Relaxed surfaces of Au3Ag3Ge4Si6P12 (R3m)

Miller indices refer to the conventional cell with roughly a = 14.4 Å, c = 8.8 Å. A slab's termination, or an adsorbate's site, needn't be the most stable one. Unless it was free, the lattice is the bulk crystal's, which may come from another functional.

A (11-20) slab (6 Ag, 6 Au, 8 Ge, 24 P and 12 Si atoms), relaxed in r2SCAN with the first 23 atoms held:
56
Lattice="8.8069 0 0 -2.9788 8.3564 0 0 0 27.3262" pbc="T T F"
P 2.241 6.279 10.826
P 5.044 4.272 10.855
Ge 1.686 2.438 11.368
P 5.042 7.278 12.543
Si 7.343 1.065 12.587
Si -1.52 7.324 12.575
P 5.085 1.018 12.68
P -0.763 5.209 12.667
Au 4.123 3.287 12.93
Ag 1.762 4.931 12.942
P 2.304 0.027 14.384
P -0.714 2.219 14.384
Au 1.751 2.442 14.384
Ge 6.606 4.192 14.384
Ag 4.115 5.769 14.384
Ge 1.668 7.672 14.384
Au 4.123 3.287 15.838
Ag 1.762 4.931 15.826
P 5.085 1.018 16.089
P -0.763 5.209 16.101
Si 7.343 1.065 16.182
Si -1.52 7.324 16.193
P 5.042 7.278 16.225
P 5.221 3.973 7.031
P 1.938 6.323 7.021
Ge 7.474 3.251 7.424
Ge 0.397 8.175 7.412
Ag 1 1.537 7.614
Au 4.313 6.172 7.564
Ag 7.449 0.578 8.682
Au -1.855 7.321 8.71
P 4.982 0.999 8.867
Si 4.415 3.184 8.929
P -0.802 5.117 8.893
Si 1.456 5.313 8.918
P 2.171 3.182 9.054
Ge 4.594 6.587 10.236
Si 4.402 0.01 10.783
P 2.145 0.093 10.761
P -0.693 2.096 10.754
Si 7.294 4.194 10.814
Ge 1.702 2.543 17.47
P 5.032 4.2 17.917
P 2.168 0.194 17.959
P -0.641 2.116 17.969
Si 7.307 4.186 17.999
P 2.216 6.307 18.001
Si 4.424 0.095 18.082
Ge 4.621 6.532 18.509
Si 1.242 4.982 19.47
Au -1.716 7.027 19.489
Ag 7.378 0.527 19.678
Si 4.398 3.059 19.742
P 2.184 3.064 19.948
P 4.97 0.93 20.062
P -0.895 4.89 20.064

A (11-20) slab (6 Ag, 6 Au, 8 Ge, 24 P and 12 Si atoms), relaxed in r2SCAN with the first 23 atoms held:
56
Lattice="8.8069 0 0 -2.9788 8.3564 0 0 0 27.3262" pbc="T T F"
P 2.241 6.279 10.826
P 5.044 4.272 10.855
Ge 1.686 2.438 11.368
P 5.042 7.278 12.543
Si 7.343 1.065 12.587
Si -1.52 7.324 12.575
P 5.085 1.018 12.68
P -0.763 5.209 12.667
Au 4.123 3.287 12.93
Ag 1.762 4.931 12.942
P 2.304 0.027 14.384
P -0.714 2.219 14.384
Au 1.751 2.442 14.384
Ge 6.606 4.192 14.384
Ag 4.115 5.769 14.384
Ge 1.668 7.672 14.384
Au 4.123 3.287 15.838
Ag 1.762 4.931 15.826
P 5.085 1.018 16.089
P -0.763 5.209 16.101
Si 7.343 1.065 16.182
Si -1.52 7.324 16.193
P 5.042 7.278 16.225
P 5.207 4.002 7.044
P 1.97 6.321 7.03
Ge 7.447 3.248 7.44
Ge 0.413 8.155 7.42
Ag 1.014 1.534 7.606
Au 4.359 6.234 7.609
Ag 7.455 0.609 8.684
Au -1.847 7.326 8.698
P 4.984 1.004 8.864
Si 4.407 3.185 8.93
P -0.799 5.12 8.888
Si 1.459 5.308 8.916
P 2.166 3.177 9.053
Ge 4.593 6.59 10.244
Si 4.402 0.011 10.782
P 2.146 0.089 10.758
P -0.694 2.099 10.755
Si 7.294 4.197 10.811
Ge 1.704 2.541 17.48
P 5.031 4.195 17.914
P 2.167 0.188 17.967
P -0.644 2.117 17.973
Si 7.306 4.188 17.997
P 2.212 6.302 17.996
Si 4.424 0.094 18.081
Ge 4.61 6.521 18.501
Si 1.241 4.985 19.474
Au -1.776 7.038 19.492
Ag 7.394 0.505 19.678
Si 4.398 3.061 19.745
P 2.181 3.066 19.955
P 4.981 0.933 20.054
P -0.899 4.907 20.053

A (11-20) slab (6 Ag, 6 Au, 8 Ge, 24 P and 12 Si atoms), relaxed in r2SCAN:
56
Lattice="8.8069 0 0 -2.9788 8.3564 0 0 0 28.8937" pbc="T T F"
P -0.666 2.245 7.397
P 2.933 0.401 7.741
Si 6.711 3.954 7.863
Ge 1.729 2.48 8.167
P 5.156 7.185 8.685
Si 7.241 0.85 8.878
P -0.596 5.273 9.025
P 4.768 0.941 9.086
Si -1.432 7.401 9.072
Au 4.744 3.334 9.544
Ag 1.912 4.709 9.466
Ge 6.837 4.216 10.744
Ag 4.3 5.881 10.723
P 7.956 2.05 10.787
Ge 1.556 7.731 10.916
P 2.223 0.002 10.991
Au 1.583 2.391 11.104
Ag 1.781 5.206 12.162
Au 3.92 3.344 12.312
P 4.993 1.058 12.592
P -0.775 5.203 12.59
Si 7.237 1.051 12.675
Si -1.602 7.291 12.744
P 4.96 7.261 12.77
Ge 1.563 2.346 13.835
P 4.976 4.242 14.321
Si 7.23 4.183 14.419
P 2.146 6.273 14.412
Si 4.316 0.005 14.475
P 8.039 2.095 14.482
P 2.062 0.064 14.572
Ge 4.477 6.524 15.059
P 2.046 3.083 16.124
Si 4.291 3.113 16.15
Si 1.344 5.229 16.219
P 5.118 1.025 16.304
P -0.9 5.236 16.302
Au -1.972 7.522 16.581
Ag 7.674 1.028 16.732
Au 4.497 6.569 17.79
P 5.137 4.181 17.903
Ge 7.449 3.552 17.978
Ge 3.923 0.038 18.149
P 2.063 6.228 18.107
Ag 1.386 1.703 18.171
Ag 7.805 0.531 19.428
Au -1.149 7.512 19.35
Si 4.461 3.223 19.822
P -1.125 5.119 19.807
P 5.297 1.095 19.868
Si 1.348 5.028 20.015
P 2.242 3.007 20.209
Ge 4.643 6.658 20.727
Si 0.818 8.132 21.031
P 5.847 4.579 21.153
P 2.248 6.423 21.497

A (10-11) slab (6 Ag, 6 Au, 8 Ge, 24 P and 12 Si atoms), relaxed in r2SCAN with the first 27 atoms held:
56
Lattice="8.8069 0 0 -2.914 8.3108 0 0 0 27.4205" pbc="T T F"
P 2.128 0.033 10.88
P -0.673 2.019 10.88
Si 7.343 4.121 10.904
P 5.085 4.225 10.91
P 2.304 6.197 10.91
Si 1.459 8.293 10.904
Ge 1.686 2.378 11.477
P 5.085 7.172 12.624
Si 7.306 1.01 12.711
Si -1.464 7.228 12.711
P 5.044 1.012 12.805
P -0.714 5.095 12.805
Au 4.123 3.301 12.997
Au 1.751 4.983 12.997
Ag 1.762 2.485 14.424
P 8.044 2.108 14.526
Ge 6.606 4.103 14.51
Au 4.123 5.814 14.459
Ge 1.686 7.592 14.51
P -0.673 8.288 14.526
Ag 4.115 3.31 15.874
Ag 1.762 4.978 15.874
P 5.042 0.96 16.252
Si 7.287 0.964 16.308
P -0.763 5.076 16.252
Si -1.501 7.196 16.308
P 5.044 7.114 16.353
P 5.308 3.821 7.065
P 1.849 6.273 7.065
Ge 7.626 3.18 7.449
Ge 0.478 8.248 7.449
Ag 4.331 6.108 7.519
Au 1.081 1.524 7.809
Ag 7.449 0.589 8.723
Ag -1.909 7.225 8.723
P 5.001 0.948 8.993
Si 4.485 3.142 8.982
P -0.76 5.033 8.993
Si 1.481 5.272 8.982
P 2.226 3.139 9.149
Ge 4.63 6.53 10.332
Ge 1.763 2.487 17.624
P 2.109 0.118 18.054
P -0.586 2.029 18.054
P 5.06 4.139 18.138
P 2.231 6.144 18.138
Si 7.324 4.093 18.183
Si 1.439 8.266 18.183
Ge 4.635 6.536 18.736
Au 7.009 0.859 19.637
Au -1.509 6.899 19.637
Si 4.259 2.832 19.728
Si 1.263 4.956 19.728
P 2.098 2.959 20.103
P 4.771 0.737 20.271
P -0.883 4.746 20.271

A (01-12) slab (9 Ag, 9 Au, 12 Ge, 36 P and 18 Si atoms), relaxed in r2SCAN with the first 31 atoms held:
84
Lattice="8.8069 0 0 0 14.3683 0 0 0 27.785" pbc="T T F"
P 2.306 3.558 11.888
P 2.306 10.81 11.888
P 2.265 7.184 12.006
Ge 4.665 4.168 12.225
Au 4.73 7.184 12.229
Ge 4.665 10.2 12.225
P 5.107 1.841 12.887
Si 7.352 1.809 12.933
P 5.107 12.527 12.887
Si 7.352 12.559 12.933
Au 7.102 5.73 13.074
Au 7.102 8.638 13.074
Ge 1.733 0 13.281
P 8.197 0 13.992
Si 1.477 3.606 13.979
Ge 0.778 7.184 13.979
Si 1.477 10.762 13.979
P 8.023 3.655 14.059
P 8.023 10.714 14.059
Ag 4.741 5.742 14.718
Ag 4.741 8.626 14.718
P 2.171 1.704 14.984
Si 4.429 1.797 15.031
P 2.216 5.467 14.996
P 2.216 8.901 14.996
Si 4.429 12.571 15.031
P 2.171 12.664 14.984
Ag 7.094 7.184 15.556
P 5.22 3.626 16.066
P 5.22 10.742 16.066
P 5.179 0 16.184
Ag 1.448 7.184 8.126
P 2.072 4.925 8.671
P 2.072 9.443 8.671
Si 4.153 5.331 9.132
Si 4.153 9.037 9.132
Ge 7.709 7.184 9.155
Ge 6.909 0 9.477
Au 4.523 1.341 9.502
Si 7.506 3.629 9.481
Si 7.506 10.739 9.481
Au 4.523 13.027 9.502
P 5.25 7.184 9.661
P 5.253 3.581 9.871
P 5.253 10.787 9.871
Ag 1.664 1.422 10.763
P 7.996 1.768 10.75
Si 1.495 5.371 10.828
P 8.04 5.426 10.816
P 8.04 8.942 10.816
Si 1.495 8.997 10.828
P 7.996 12.6 10.75
Ag 1.664 12.946 10.763
Ag 3.86 0 11.806
Au 7.61 0 16.445
Ge 7.576 3.088 16.404
Ge 7.576 11.28 16.404
Si 1.418 5.335 17.091
P 7.976 5.38 17.12
Si 1.418 9.034 17.091
P 7.976 8.989 17.12
Au 1.117 1.437 17.309
Au 1.117 12.932 17.309
Ge 4.73 7.184 17.546
P 2.369 7.184 18.015
P 2.108 3.484 18.219
Si 4.403 3.52 18.198
Si 4.403 10.849 18.198
P 2.108 10.884 18.219
Ge 3.928 0 18.273
Ag 7.457 1.658 18.763
Ag 7.457 12.71 18.763
P 4.973 5.445 19.223
P 4.973 8.923 19.223
Si 7.221 5.378 19.325
Si 7.221 8.991 19.325
P 4.994 1.762 19.424
P 4.994 12.607 19.424
Au 1.172 7.184 20.032
Ge 1.245 4.579 20.24
Ge 1.245 9.789 20.24
P 7.976 3.553 20.356
P 7.976 10.816 20.356
P 7.691 7.184 20.626

A (21-31) slab (9 Ag, 9 Au, 12 Ge, 36 P and 18 Si atoms), relaxed in r2SCAN with the first 33 atoms held:
84
Lattice="8.8069 0 0 -0.0648 14.4474 0 0 0 27.6916" pbc="T T F"
Ge 1.686 4.188 11.481
Ge 1.668 10.229 11.467
P 8.044 7.238 11.732
P 8.134 3.592 11.843
P 8.132 10.846 11.821
Au 1.144 14.397 12.181
Si 7.306 5.43 12.841
P 5.044 5.523 12.839
P 5.13 1.748 12.908
P 5.042 8.971 12.869
Si 7.287 9.028 12.864
P 5.114 12.748 12.911
Ag 7.655 1.37 13.008
Au 7.579 12.941 13.022
P 2.128 3.605 13.829
P 2.106 10.858 13.793
Ge 3.692 0.012 13.892
Si 4.373 3.629 13.88
P 2.241 7.251 13.862
Si 4.364 10.853 13.897
Ge 4.6 7.24 14.559
Ag 1.201 1.38 14.677
Au 1.144 12.951 14.703
Si 1.45 5.443 14.933
Si 1.413 9.041 14.943
P 7.999 5.356 14.991
P 7.958 9.086 15.025
Ag 7.59 14.383 15.511
Ge 7.561 3.032 15.623
Ge 7.514 11.438 15.636
P 5.13 0.04 15.887
P 5.218 3.649 15.976
P 5.155 10.842 15.998
P 1.899 0.033 7.331
P 2.138 10.85 7.533
Ag 4.296 0.036 7.65
Ge 4.211 2.676 7.602
P 2.087 3.667 7.598
Ge 4.221 11.842 7.616
P 7.949 5.466 8.494
P 7.914 9.002 8.469
Si 1.374 1.807 8.618
Si 1.371 12.66 8.58
P 7.933 1.754 8.679
P 7.926 12.704 8.665
Ag 1.585 8.922 9.048
Au 1.51 5.506 9.156
Ge 6.839 7.257 9.629
P 5.053 10.754 9.645
P 5.044 3.654 9.669
Si 7.338 3.675 9.703
Si 7.333 10.779 9.677
P 5.218 14.436 9.856
Ag 4.336 8.379 10.341
Ge 7.589 14.434 10.324
Au 3.892 5.623 10.61
P 2.089 1.826 10.827
Si 4.351 1.821 10.806
P 2.084 12.567 10.789
Si 4.337 12.577 10.796
Ag 1.76 7.317 11.356
Au 6.733 7.24 16.012
Au 4.466 5.799 16.843
P 2.121 1.795 17.021
Si 4.365 1.853 17.038
Ag 4.474 8.648 17.028
P 2.034 12.718 16.984
Si 4.294 12.659 17.006
P 2.108 5.469 17.117
P 2.002 9.032 17.137
P 8.17 3.632 17.975
P 8.065 10.913 18.016
P 8.152 0.059 18.276
Au 7.508 5.904 18.262
Ag 7.294 8.616 18.348
Si 1.511 10.941 18.343
Si 1.617 3.578 18.376
Ge 0.978 7.208 18.401
Ge 1.862 0.03 18.7
Si 7.036 1.9 18.697
Si 6.952 12.668 18.684
P 4.948 2.324 19.211
P 4.859 12.234 19.191
Au 4.498 0.055 19.588

A (10-10) slab (9 Ag, 9 Au, 12 Ge, 36 P and 18 Si atoms), relaxed in r2SCAN with the first 31 atoms held:
84
Lattice="8.8714 0 0 0 14.3683 0 0 0 27.6473" pbc="T T F"
P 2.33 3.529 11.72
P 2.33 10.839 11.72
P 2.209 7.184 11.862
Ge 4.687 4.168 12.089
Ge 4.687 10.2 12.089
Au 4.669 7.184 12.152
P 5.162 1.841 12.728
P 5.162 12.527 12.728
Si 7.409 1.797 12.809
Si 7.409 12.571 12.809
Ag 7.01 5.742 12.998
Ag 7.01 8.626 12.998
Ge 1.73 0 13.165
Si 1.495 3.578 13.824
Ge 0.752 7.184 13.83
Si 1.495 10.791 13.824
P 8.244 0 13.903
P 8.119 3.626 13.902
P 8.119 10.742 13.902
Au 4.669 5.73 14.67
Au 4.669 8.638 14.67
P 2.209 5.48 14.814
P 2.209 8.889 14.814
P 2.205 1.717 14.861
Si 4.452 1.809 14.858
Si 4.452 12.559 14.858
P 2.205 12.651 14.861
Ag 7.01 7.184 15.496
P 5.287 3.655 15.868
P 5.287 10.714 15.868
P 5.166 0 16.01
Ag 1.478 7.184 8.009
P 2.148 4.934 8.548
P 2.148 9.434 8.548
Si 4.214 5.35 9.078
Ge 7.773 7.184 9.059
Si 4.214 9.018 9.078
Ge 6.844 0 9.443
Ag 4.284 1.379 9.376
Si 7.567 3.627 9.362
Si 7.567 10.742 9.362
Ag 4.284 12.989 9.376
P 5.317 3.586 9.705
P 5.314 7.184 9.673
P 5.317 10.782 9.705
P 8.049 1.752 10.621
P 8.049 12.616 10.621
Si 1.486 5.359 10.68
P 8.107 5.414 10.704
Si 1.486 9.01 10.68
P 8.107 8.955 10.704
Au 1.593 1.409 10.777
Au 1.593 12.96 10.777
Ag 3.894 0 11.67
Ge 7.64 3.116 16.243
Ge 7.64 11.253 16.243
Au 7.608 0 16.335
Si 1.458 5.345 16.933
Si 1.458 9.023 16.933
P 8.076 5.4 16.953
P 8.076 8.969 16.953
Ag 1.101 1.416 17.176
Ag 1.101 12.953 17.176
Ge 4.764 7.184 17.414
P 2.405 7.184 17.866
Si 4.47 3.552 18.022
Si 4.47 10.817 18.022
Ge 3.883 0 18.075
P 2.181 3.528 18.055
P 2.181 10.84 18.055
Au 7.454 1.784 18.506
Au 7.454 12.584 18.506
P 5.061 5.446 19.073
Si 7.309 5.391 19.148
P 5.061 8.923 19.073
Si 7.309 8.977 19.148
P 5.081 1.749 19.197
P 5.081 12.619 19.197
Au 1.194 7.184 19.873
P 8.046 3.518 20.133
Ge 1.27 4.571 20.059
Ge 1.27 9.797 20.059
P 8.046 10.85 20.133
P 7.779 7.184 20.466

A (02-21) slab (9 Ag, 9 Au, 12 Ge, 36 P and 18 Si atoms), relaxed in r2SCAN with the first 37 atoms held:
84
Lattice="10.188 0 0 0.056 10.1878 0 0 0 28.9265" pbc="T T F"
Ge 7.273 2.98 11.498
Au 5.11 5.082 11.539
Ge 3.02 7.257 11.498
P 8.93 1.345 12.294
P 3.8 1.376 12.306
P 1.396 3.793 12.306
P 8.91 6.44 12.342
P 1.394 8.922 12.294
P 6.488 8.874 12.342
Si 7.673 0.05 13.63
Au 5.11 3.032 13.6
Au 3.06 5.094 13.6
Ag 7.142 5.069 13.576
Ag 5.108 7.114 13.576
Si 0.093 7.673 13.63
Si 2.579 0.03 13.651
Si 0.044 2.579 13.651
P 6.445 1.432 14.936
P 1.468 6.437 14.936
P 1.351 1.344 15.025
P 8.91 3.843 14.953
P 3.892 8.889 14.953
P 8.95 8.901 14.983
Ag 5.108 5.08 15.621
Ge 3.02 3.003 15.775
Ge 7.303 7.263 15.758
Si 5.138 0.064 16.179
Si 0.093 5.138 16.179
Au 0.017 0.016 16.633
Ge 8.114 2.191 16.592
Ge 2.235 8.102 16.592
P 3.816 1.374 17.436
P 1.394 3.808 17.436
P 6.488 3.856 17.388
P 3.892 6.467 17.388
P 8.95 6.497 17.4
P 6.547 8.914 17.4
P 3.327 1.785 7.206
P 1.803 3.317 7.206
P 5.971 4.335 7.285
P 4.367 5.947 7.285
P 8.524 6.953 7.31
P 7 8.486 7.31
Si 4.941 2.688 8.544
Si 2.716 4.926 8.544
Ag 2.044 0.062 8.594
Ag 0.073 2.043 8.594
Si 7.567 5.326 8.629
Si 5.368 7.537 8.629
Au 10.142 8.186 8.757
Au 8.241 10.097 8.757
P 6.448 1.37 9.707
P 8.877 3.826 9.734
P 1.405 6.44 9.707
P 3.875 8.856 9.734
P 3.774 3.753 10.109
P 6.487 6.452 10.205
Ag 0.08 0.08 10.616
Ge 2.144 2.132 10.738
Ge 8.129 8.085 10.79
Si 5.129 0.021 11.01
Si 0.049 5.129 11.01
Ag 10.05 2.101 18.512
Ag 2.156 10.039 18.512
Si 5.208 2.545 18.731
Si 2.574 5.194 18.731
Si 7.792 5.115 18.769
Si 5.158 7.763 18.769
Au 9.879 7.82 19.378
Au 7.874 9.836 19.378
P 3.657 3.637 19.978
P 8.873 3.67 20.102
P 6.651 6.615 20.101
P 3.719 8.852 20.102
P 6.204 1.275 20.295
P 1.31 6.197 20.295
Ag 0.173 0.172 20.38
Ge 2.084 2.073 20.866
Au 5.138 5.11 21.039
Ge 8.218 8.173 21.295
Si 4.305 0.455 21.444
Si 0.479 4.302 21.444
Ge 6.976 3.235 21.575
Ge 3.274 6.959 21.575

A (40-41) slab (12 Ag, 12 Au, 16 Ge, 48 P and 24 Si atoms), relaxed in r2SCAN with the first 56 atoms held:
112
Lattice="14.3683 0 0 7.1842 12.5347 0 0 0 24.7545" pbc="T T F"
P 14.368 4.224 10.136
P 1.717 1.049 10.24
P 12.651 1.049 10.24
P 10.81 10.476 10.166
P 17.926 10.476 10.166
P 7.184 10.594 10.207
P 5.48 1.038 10.285
P 8.889 1.038 10.285
P 3.655 4.291 10.31
P 10.714 4.291 10.31
P 5.343 7.297 10.296
P 9.025 7.297 10.296
Ge 11.353 6.637 10.741
Au 14.368 6.641 10.676
Ge 17.384 6.637 10.741
Ag 12.926 9.13 10.653
Ag 15.81 9.13 10.653
Ge 14.368 11.872 10.732
Si 3.578 0.036 10.984
Si 10.791 0.036 10.984
Si 12.559 3.169 10.986
Si 16.177 3.169 10.986
Si 8.982 9.445 10.963
Si 19.755 9.445 10.963
Au 5.73 3.311 11.236
Au 8.638 3.311 11.236
Ag 7.184 5.794 11.231
Ge 14.368 0.04 11.683
P 7.184 0.061 13.071
P 3.626 6.313 13.102
P 10.742 6.313 13.102
P 14.368 6.431 13.143
P 3.529 0.128 13.245
P 10.839 0.128 13.245
P 1.841 3.134 13.231
P 12.527 3.134 13.231
P 5.48 9.409 13.221
P 8.889 9.409 13.221
P 12.651 9.421 13.176
P 16.085 9.421 13.176
Au 7.184 2.478 13.612
Ag 5.742 4.967 13.588
Ag 8.626 4.967 13.588
Ge 4.168 2.474 13.677
Ge 10.2 2.474 13.677
Ge 7.184 7.709 13.667
Si 12.571 5.282 13.898
Si 16.166 5.282 13.898
Si 10.791 8.408 13.92
Si 17.946 8.408 13.92
Si 12.559 11.541 13.922
Si 16.177 11.541 13.922
Ag 14.368 1.63 14.167
Au 8.638 11.683 14.172
Au 20.099 11.683 14.172
Ge 14.368 8.412 14.619
P 7.184 8.181 6.932
P 12.384 5.358 6.957
P 16.353 5.358 6.957
P 10.866 8.352 7.113
P 17.87 8.352 7.113
P 12.643 11.462 7.093
P 16.094 11.462 7.093
P 3.541 2.021 7.166
P 10.828 2.021 7.166
P 7.184 2.12 7.237
P 5.406 5.181 7.258
P 8.962 5.181 7.258
Ag 1.89 0.193 7.849
Ag 12.478 0.193 7.849
Ge 10.564 10.603 7.781
Ge 18.173 10.603 7.781
Ge 14.368 4.854 7.896
Au 7.184 10.318 7.913
Si 5.366 1.002 7.99
Si 9.002 1.002 7.99
Si 3.578 4.099 8.038
Si 10.79 4.099 8.038
Si 5.346 7.336 7.996
Si 9.022 7.336 7.996
Ag 14.368 9.963 8.202
Au 12.849 7.471 8.259
Au 15.887 7.471 8.259
Ge 7.184 4.149 8.475
P 3.631 2.16 16.042
P 7.184 2.176 16.048
P 10.738 2.16 16.042
P 7.184 8.337 16.036
P 12.702 5.095 16.179
P 16.034 5.095 16.179
P 5.419 5.309 16.18
P 8.95 5.309 16.18
P 10.654 8.595 16.182
P 18.082 8.595 16.182
P 12.379 11.582 16.188
P 16.357 11.582 16.188
Ag 1.44 0.937 16.417
Ag 12.928 0.937 16.417
Au 7.184 10.756 16.37
Au 12.736 7.467 16.489
Au 16 7.467 16.489
Ge 10.003 10.943 16.46
Ge 18.734 10.943 16.46
Ag 14.368 10.121 16.621
Ge 14.368 3.483 16.909
Si 3.627 4.216 16.874
Si 10.741 4.216 16.874
Si 5.4 1.178 17.029
Si 8.968 1.178 17.029
Si 5.44 7.387 17.11
Si 8.929 7.387 17.11
Ge 7.184 4.168 17.557

A (0001) slab (12 Ag, 12 Au, 16 Ge, 48 P and 24 Si atoms), relaxed in r2SCAN with the first 56 atoms held:
112
Lattice="14.3683 0 0 7.1842 12.4433 0 0 0 24.8491" pbc="T T F"
Ge 7.184 4.148 10.157
Ag 12.926 7.463 10.5
Ag 15.81 7.463 10.5
Ag 14.368 9.961 10.5
Si 5.375 1.028 10.9
Si 8.993 1.028 10.9
Si 3.578 4.141 10.9
Si 10.791 4.141 10.9
Si 5.387 7.274 10.9
Si 8.982 7.274 10.9
Au 1.454 0.839 11.117
Au 12.915 0.839 11.117
Ge 14.368 3.482 11.135
Ge 10.2 10.702 11.135
Ge 18.537 10.702 11.135
Au 7.184 10.765 11.117
P 7.184 2.18 11.614
P 5.48 5.132 11.614
P 8.889 5.132 11.614
P 12.651 5.178 11.61
P 16.085 5.178 11.61
P 10.81 8.367 11.61
P 17.926 8.367 11.61
P 12.527 11.341 11.61
P 16.209 11.341 11.61
P 3.529 2.038 11.735
P 10.839 2.038 11.735
P 7.184 8.368 11.735
Ge 14.368 8.296 13.114
Ag 14.368 1.665 13.458
Ag 8.626 11.611 13.458
Ag 20.11 11.611 13.458
Si 12.559 5.176 13.857
Si 16.177 5.176 13.857
Si 10.762 8.289 13.857
Si 17.975 8.289 13.857
Si 12.571 11.422 13.857
Si 16.166 11.422 13.857
Ge 4.168 2.407 14.092
Ge 10.2 2.407 14.092
Au 7.184 2.469 14.074
Au 5.73 4.987 14.074
Au 8.638 4.987 14.074
Ge 7.184 7.63 14.092
P 3.558 0.072 14.567
P 10.81 0.072 14.567
P 1.841 3.046 14.567
P 12.527 3.046 14.567
P 14.368 6.327 14.571
P 5.467 9.326 14.567
P 8.901 9.326 14.567
P 12.664 9.28 14.571
P 16.073 9.28 14.571
P 7.184 0.072 14.692
P 3.655 6.185 14.692
P 10.714 6.185 14.692
Ge 0 0 7.227
Si 12.619 3.113 7.766
Si 16.118 3.113 7.766
Si 9.005 9.372 7.766
Si 19.731 9.372 7.766
Si 10.754 12.402 7.766
Si 17.982 12.402 7.766
Ge 11.472 6.623 7.988
Ge 17.265 6.623 7.988
Ge 14.368 11.64 7.988
Ag 5.649 3.261 8.196
Ag 8.72 3.261 8.196
Ag 7.184 5.921 8.196
Au 14.368 6.56 8.331
Au 12.866 9.163 8.331
Au 15.871 9.163 8.331
P 5.481 0.835 8.628
P 8.887 0.835 8.628
P 1.783 1.029 8.645
P 12.585 1.029 8.645
P 3.464 4.33 8.628
P 10.905 4.33 8.628
P 5.166 7.279 8.628
P 9.202 7.279 8.628
P 7.184 10.385 8.645
P 14.368 4.134 8.756
P 10.764 10.376 8.756
P 17.973 10.376 8.756
Ge 0 0 16.288
Ag 5.592 3.228 16.397
Ag 8.777 3.228 16.397
Ag 7.184 5.987 16.397
Si 3.646 0.01 16.849
Si 10.722 0.01 16.849
Si 1.832 3.153 16.849
Si 12.537 3.153 16.849
Si 5.37 9.281 16.849
Si 8.999 9.281 16.849
Au 14.368 6.629 16.964
Au 12.925 9.129 16.964
Au 15.812 9.129 16.964
Ge 11.091 6.403 17.077
Ge 17.646 6.403 17.077
Ge 14.368 12.08 17.077
P 1.743 1.006 17.602
P 12.626 1.006 17.602
P 14.368 4.287 17.572
P 10.897 10.3 17.572
P 17.84 10.3 17.572
P 7.184 10.431 17.602
P 5.407 1.061 17.748
P 8.962 1.061 17.748
P 3.622 4.152 17.748
P 10.746 4.152 17.748
P 5.4 7.231 17.748
P 8.969 7.231 17.748

A (31-42) slab (12 Ag, 12 Au, 16 Ge, 48 P and 24 Si atoms), relaxed in r2SCAN with the first 50 atoms held:
112
Lattice="8.8069 0 0 2.8492 22.0401 0 0 0 27.4757" pbc="T T F"
Au 4.123 6.228 11.585
P 5.042 11.402 11.688
Si 7.287 11.417 11.743
P 7.956 16.854 11.757
Si 10.201 16.91 11.763
Au 1.209 0.272 12.104
Ag 4.115 9.058 12.101
Ge 1.686 4.566 12.216
P 5.155 14.977 12.408
P 8.134 3.913 12.459
P 8.028 20.554 12.51
Ag 1.762 7.482 12.648
Au 10.493 20.723 12.655
P 8.044 7.514 13.037
P 5.02 18.533 13.02
Si 4.364 13 13.119
Ge 7.514 14.835 13.09
Si 7.278 18.508 13.121
Ag 7.655 1.511 13.184
P 5.13 1.901 13.157
P 2.106 12.904 13.159
Ge 1.668 10.501 13.341
Ge 3.692 0.01 13.796
Si 7.306 5.529 13.785
P 5.044 5.622 13.801
P 8.132 11.041 13.805
Si 4.327 16.531 13.807
P 10.872 16.56 13.896
Au 4.058 20.417 14.309
P 2.128 3.551 14.412
Si 4.373 3.565 14.467
P 5.042 9.002 14.48
Si 7.287 9.058 14.486
Ag 1.201 1.207 14.825
Au 9.951 14.46 14.828
Ge 10.428 18.754 14.94
P 2.241 7.125 15.131
P 5.114 12.703 15.234
P 8.069 18.101 15.183
Au 7.579 12.871 15.379
Ag 10.504 21.67 15.372
P 2.106 10.681 15.744
Si 1.45 5.148 15.843
Ge 4.6 6.983 15.814
Si 4.364 10.656 15.845
P 7.979 21.702 15.761
P 7.999 5.052 15.883
Ag 7.59 15.699 15.908
P 5.065 16.089 15.881
Ge 7.561 2.65 16.065
P 1.803 1.306 7.35
Ag 4.177 1.365 7.732
Ge 4.325 3.95 8.059
P 10.818 21.227 8.131
P 2.185 4.86 8.241
Si 4.119 21.632 8.584
P 7.867 19.407 8.71
Si 1.405 2.901 8.941
P 7.971 2.852 8.919
Si 10.024 19.444 9.137
P 2.145 11.893 9.501
Au 6.424 13.808 9.543
P 7.972 6.451 9.566
Ag 6.747 17.422 9.687
P 5.299 0.814 9.772
Ge 4.254 12.714 9.788
P 10.737 15.469 10.139
Ag 4.364 15.686 10.139
Ge 7.705 0.799 10.189
Au 1.57 6.251 10.15
P 7.837 9.902 10.228
P 5.092 4.426 10.302
Si 7.34 20.826 10.349
Si 7.366 4.458 10.37
P 5.045 20.784 10.41
Ge 4.493 18.416 10.644
Ag 1.498 9.749 10.755
Ge 6.772 7.905 11.01
Si 10.34 13.435 10.987
P 2.117 2.404 11.101
Si 4.389 2.417 11.1
P 10.973 18.923 11.062
P 8.074 13.455 11.171
P 5.223 3.187 16.508
P 4.964 19.749 16.495
Si 7.223 19.692 16.523
Si 1.437 8.687 16.62
P 7.99 8.883 16.602
Ge 3.799 14.101 16.725
Au 10.027 12.631 16.787
P 2.105 1.168 17.192
Si 4.351 1.23 17.234
P 11.026 17.719 17.17
Au 6.978 6.772 17.251
Ag 10.152 15.411 17.341
Ge 7.391 11.135 17.364
Si 4.484 17.708 17.442
Au 4.386 5.197 17.613
P 5.126 10.62 17.927
P 2.022 4.808 18.016
Si 9.916 19.345 18.13
P 11.021 21.238 18.056
Ag 4.387 8.197 18.185
P 8.054 2.885 18.495
P 7.823 18.796 18.547
Ge 4.707 21.155 18.506
Ge 9.201 6.546 18.734
P 1.906 8.359 18.729
Si 7.067 0.973 18.76
Si 1.493 2.684 18.808
P 4.982 1.202 19.425
Au 7.375 20.949 19.353
